Relaxed structures from a DFT study of P on C's site next to interstitial N in SiC (P63mc)

They can include metastable forms and reference structures, such as a clean host or a free molecule. Learned potentials proposed many of the starting structures, and made any amorphous part.

A periodic cell (C79NPSi80), relaxed in r2SCAN:
161
Lattice="-6.1558 10.6621 0 7.6947 -2.6655 -10.0771 -12.3115 -5.3311 0" pbc="T T T"
Si -6.171 -5.317 -10.06
Si 0.009 -5.327 -10.074
Si -7.689 -2.68 -10.07
Si 4.582 -2.662 -10.076
Si -4.629 -2.637 -10.075
Si -1.523 -2.626 -10.074
Si -6.141 -0.025 -10.071
Si -3.08 -0.009 -10.072
Si 0.002 0.003 -10.076
Si -1.555 2.627 -10.074
Si -4.578 2.658 -10.071
Si -3.076 5.326 -10.074
Si -3.076 -5.096 -9.997
Si -9.213 -0.075 -10.01
Si -7.501 2.551 -9.996
Si -0.059 5.215 -10.009
C -10.8 2.631 -8.251
C -6.154 -5.321 -8.183
C -3.078 -5.304 -8.152
C -7.684 -2.665 -8.182
C -4.617 -2.659 -8.183
C -1.54 -2.661 -8.185
C 1.532 -2.669 -8.194
C 4.602 -2.672 -8.19
C -9.207 -0.017 -8.151
C -6.148 -0.004 -8.178
C -3.078 -0.003 -8.183
C -0.001 0.007 -8.188
C 3.08 0 -8.195
C -7.671 2.653 -8.151
C -4.611 2.66 -8.18
C -1.553 2.661 -8.191
C 1.546 2.673 -8.201
C -6.157 5.33 -8.189
C -3.087 5.328 -8.183
C -0.037 5.302 -8.147
Si -4.631 -6.25 -7.593
Si -0.002 -3.552 -7.555
Si -1.539 -0.889 -7.554
Si 1.541 -0.892 -7.571
Si 4.62 -0.893 -7.572
Si -9.254 1.774 -7.579
Si -0.001 1.799 -7.579
Si 3.082 1.78 -7.569
Si -7.689 4.448 -7.552
Si -4.619 4.439 -7.551
Si 1.536 4.451 -7.563
Si -3.088 7.108 -7.553
Si -0.012 7.1 -7.564
Si -6.151 -3.554 -7.546
Si -3.082 -3.532 -7.525
Si -7.68 -0.896 -7.531
Si -4.613 -0.889 -7.544
Si -6.136 1.764 -7.522
Si -3.074 1.77 -7.544
Si -1.563 4.431 -7.532
C -7.686 -6.221 -5.686
C -6.152 -3.551 -5.654
C -9.232 -3.541 -5.676
C -4.612 -0.889 -5.654
C -1.538 -0.9 -5.661
C 1.539 -0.889 -5.684
C -10.77 -0.843 -5.686
C -12.325 1.785 -5.667
C -9.235 1.793 -5.677
C -3.072 1.775 -5.652
C 0.005 1.834 -5.709
C -10.776 4.434 -5.687
C -7.694 4.444 -5.663
C -4.62 4.44 -5.657
C -6.158 7.101 -5.662
C -3.093 7.116 -5.657
C -3.082 -3.552 -5.647
C -7.686 -0.886 -5.645
C -6.148 1.774 -5.641
C -1.554 4.451 -5.65
Si -6.151 -5.334 -5.053
Si -10.765 -2.603 -5.099
Si -0.004 0.049 -5.128
Si 3.094 -0.005 -5.088
Si -7.69 -2.662 -5.034
Si -4.615 -2.662 -5.023
Si -1.535 -2.683 -5.025
Si -9.227 0.024 -5.047
Si -6.146 -0.003 -5.023
Si -3.069 -0.002 -5.027
Si -10.781 2.666 -5.049
Si -7.695 2.668 -5.04
Si -4.607 2.664 -5.024
Si -1.542 2.681 -5.019
Si -9.244 5.32 -5.048
Si -6.155 5.326 -5.032
Si -3.086 5.339 -5.031
Si -0.01 5.347 -5.046
Si -4.634 8.003 -5.033
Si -1.548 8.003 -5.044
C 0.029 0.407 -3.349
C -9.2 -5.329 -3.207
C -10.721 -2.502 -3.225
C -12.317 0.028 -3.157
C -9.214 0.049 -3.157
C -3.066 -0.01 -3.154
C -13.869 2.682 -3.151
C -10.787 2.661 -3.158
C -7.693 2.671 -3.152
C -12.306 5.328 -3.16
C -9.264 5.283 -3.161
C -7.739 7.868 -3.153
C -7.688 -2.657 -3.141
C -4.609 -2.669 -3.139
C -6.148 0 -3.14
C -4.612 2.663 -3.14
C -1.575 2.733 -3.135
C -6.156 5.31 -3.142
C -3.084 5.345 -3.148
C -4.63 7.972 -3.136
Si -10.682 -4.274 -2.827
Si -7.675 -4.443 -2.532
Si -6.142 -1.777 -2.514
Si -3.05 -1.791 -2.508
Si -12.324 -1.743 -2.535
Si -9.2 -1.707 -2.535
Si -13.858 0.903 -2.524
Si -10.775 0.898 -2.525
Si -7.679 0.907 -2.52
Si -4.602 0.881 -2.519
Si -1.547 0.921 -2.515
Si -9.25 3.528 -2.522
Si -6.151 3.541 -2.517
Si -15.415 3.562 -2.516
Si -12.319 3.554 -2.524
Si -3.085 3.581 -2.512
Si -7.737 6.131 -2.52
Si -10.77 6.211 -2.522
Si -4.606 6.193 -2.512
N -0.314 -0.505 -2.286
Si -6.216 8.534 -2.346
P -10.768 -4.431 -0.673
C -6.152 -1.781 -0.621
C -12.333 -1.731 -0.626
C -9.203 -1.723 -0.63
C -13.853 0.888 -0.626
C -10.775 0.89 -0.625
C -7.688 0.903 -0.625
C -4.639 0.882 -0.627
C -1.636 0.947 -0.61
C -15.38 3.508 -0.613
C -12.31 3.549 -0.623
C -9.245 3.528 -0.625
C -6.154 3.543 -0.624
C -3.083 3.56 -0.618
C -7.725 6.142 -0.623
C -13.798 6.213 -0.627
C -10.758 6.213 -0.627
C -4.601 6.182 -0.619
C -9.222 8.87 -0.61
C -6.19 8.608 -0.474
Si -0.226 -0.204 -0.182
Si -6.163 -0.001 -0.002
Si -4.617 2.66 -0.005
Si -6.154 5.312 -0.005
